Relaxed structures: Zn0.4375Cd0.5625Se/ZnS0.3125Te0.6875 on Zn0.4375Cd0.5625Se(001)

Each layer is strained to the substrate's lattice, and an alloy is one quasirandom cell.

Bulk Zn0.4375Cd0.5625Se, strained in its (001) plane (9 Cd, 16 Se and 7 Zn atoms), relaxed in r2SCAN+rVV10:
32
Lattice="8.3594 0 0 0 8.3594 0 0 0 11.7963" pbc="T T T"
Zn 0.046 0.045 0.667
Cd 4.138 0.042 0.683
Zn 0.044 4.133 0.675
Cd 4.134 4.127 0.678
Se 6.385 0.002 2.043
Se 6.385 4.178 2.069
Se 1.976 0.114 2.177
Se 1.967 4.056 2.206
Cd 2.029 6.279 3.647
Zn 2.021 2.066 3.653
Cd 6.323 2.075 3.661
Cd 6.337 6.286 3.652
Se 4.056 2.086 5.026
Se 0.116 1.979 5.193
Se 4.183 6.267 5.162
Se 0.004 6.392 5.327
Cd 4.137 0.044 6.709
Zn 0.048 0.05 6.718
Cd 0.037 4.143 6.687
Cd 4.122 4.131 6.698
Se 6.388 0.124 8.116
Se 1.972 0.001 8.247
Se 6.272 4.069 8.216
Se 2.065 4.183 8.345
Zn 2.032 2.068 9.615
Zn 6.342 2.069 9.608
Zn 2.021 6.294 9.628
Cd 6.346 6.303 9.621
Se 4.187 2.071 10.826
Se 4.068 6.275 10.955
Se 0.009 2.088 11.051
Se 0.124 6.271 11.186

Bulk ZnS0.3125Te0.6875, strained in its (001) plane (5 S, 11 Te and 16 Zn atoms), relaxed in r2SCAN+rVV10:
32
Lattice="8.3594 0 0 0 8.3594 0 0 0 11.5875" pbc="T T T"
Zn 4.179 4.175 0.809
Zn 8.357 4.189 0.769
Zn 3.983 0 0.912
Zn 0.176 8.346 0.892
Te 2.065 4.198 2.314
Te 6.293 4.204 2.322
S 2.059 8.329 2.325
Te 6.283 8.339 2.296
Zn 1.951 1.939 3.641
Zn 6.458 2.096 3.816
Zn 2.069 6.402 3.755
Zn 6.289 6.267 3.913
S 4.125 6.258 5.045
S 0.076 2.089 5.082
Te 4.144 2.095 5.071
S 0.055 6.27 5.068
Zn 0.028 8.351 6.249
Zn 0.156 4.196 6.35
Zn 4.164 8.186 6.361
Zn 4.014 4.343 6.456
S 2.06 4.218 7.804
Te 6.29 4.206 7.829
Te 6.299 8.33 7.818
Te 2.067 8.344 7.859
Zn 2.083 2.281 9.189
Zn 2.065 6.102 9.231
Zn 6.253 2.068 9.36
Zn 6.291 6.287 9.412
Te 0.044 2.077 10.851
Te 4.114 2.081 10.86
Te 0.059 6.285 10.873
Te 4.125 6.277 10.868

A superlattice of the two layers (14 Cd, 9 S, 24 Se, 15 Te and 34 Zn atoms), relaxed in r2SCAN:
96
Lattice="8.3594 0 0 0 8.3594 0 0 0 35.086" pbc="T T T"
Zn 0.05 4.18 0.517
Zn 0.034 8.356 0.551
Cd 4.108 4.32 0.686
Cd 4.152 8.219 0.752
Se 6.42 4.212 1.984
Se 6.435 8.322 2.027
Se 1.927 0.061 2.134
Se 1.911 4.101 2.146
Zn 2.011 2.064 3.564
Cd 6.323 2.093 3.574
Cd 1.988 6.272 3.665
Cd 6.386 6.261 3.652
Se 4.05 2.09 4.954
Se 0.113 1.972 5.139
Se 4.189 6.259 5.122
Se 0.002 6.375 5.372
Cd 4.133 0.049 6.664
Zn 0.046 0.065 6.715
Cd 0.036 4.1 6.689
Cd 4.116 4.119 6.667
Se 6.379 0.13 8.103
Se 1.979 0.007 8.24
Se 6.262 4.062 8.21
Se 2.072 4.177 8.343
Zn 2.034 2.069 9.63
Zn 6.342 2.067 9.613
Zn 2.02 6.292 9.637
Cd 6.35 6.304 9.615
Se 4.191 2.064 10.832
Se 4.072 6.28 10.963
Se 0.004 2.092 11.072
Se 0.12 6.265 11.21
Zn 0.047 0.047 12.492
Cd 4.136 0.045 12.499
Zn 0.035 4.129 12.527
Cd 4.162 4.122 12.471
Se 6.378 0.017 13.875
Se 6.371 4.164 13.935
Se 1.983 0.134 14.011
Se 2.005 4.026 14.013
Cd 2.085 6.26 15.417
Zn 2.054 2.073 15.527
Cd 6.294 2.052 15.547
Cd 6.283 6.306 15.49
Se 0.123 2.048 17.048
Se 4.05 2.044 16.995
Se 0.036 6.318 17.056
Se 4.151 6.312 17.065
Zn 0.027 4.198 18.279
Zn 4.139 4.163 18.305
Zn 4.009 0.013 18.487
Zn 0.162 8.343 18.466
Te 6.286 4.189 19.814
Te 2.064 4.205 19.863
S 2.065 8.331 19.883
Te 6.288 8.353 19.877
Zn 1.949 1.944 21.205
Zn 2.069 6.404 21.32
Zn 6.459 2.119 21.378
Zn 6.286 6.246 21.441
Te 4.146 2.1 22.636
S 0.047 6.271 22.63
S 4.13 6.26 22.609
S 0.074 2.1 22.653
Zn 0.024 8.354 23.833
Zn 0.154 4.209 23.935
Zn 4.171 8.187 23.934
Zn 4.017 4.345 24.021
S 2.069 4.216 25.381
Te 6.284 4.213 25.413
Te 2.073 8.345 25.435
Te 6.296 8.337 25.409
Zn 2.095 2.281 26.783
Zn 2.073 6.098 26.808
Zn 6.248 2.079 26.956
Zn 6.28 6.292 27.007
Te 0.049 2.089 28.435
Te 0.063 6.28 28.45
Te 4.116 2.09 28.477
Te 4.117 6.274 28.48
Zn 4.18 4.18 30.04
Zn 8.355 4.195 29.955
Zn 0.188 8.348 30.049
Zn 3.966 0.001 30.119
Te 2.042 4.2 31.535
Te 6.315 4.209 31.548
S 2.033 8.333 31.527
Te 6.306 8.33 31.453
Zn 1.902 1.934 32.87
Zn 6.5 2.056 32.999
Zn 2.041 6.408 32.988
Zn 6.32 6.305 33.129
Te 4.163 2.057 34.197
S 4.137 6.305 34.18
S 0.053 2.052 34.36
S 0.052 6.306 34.369
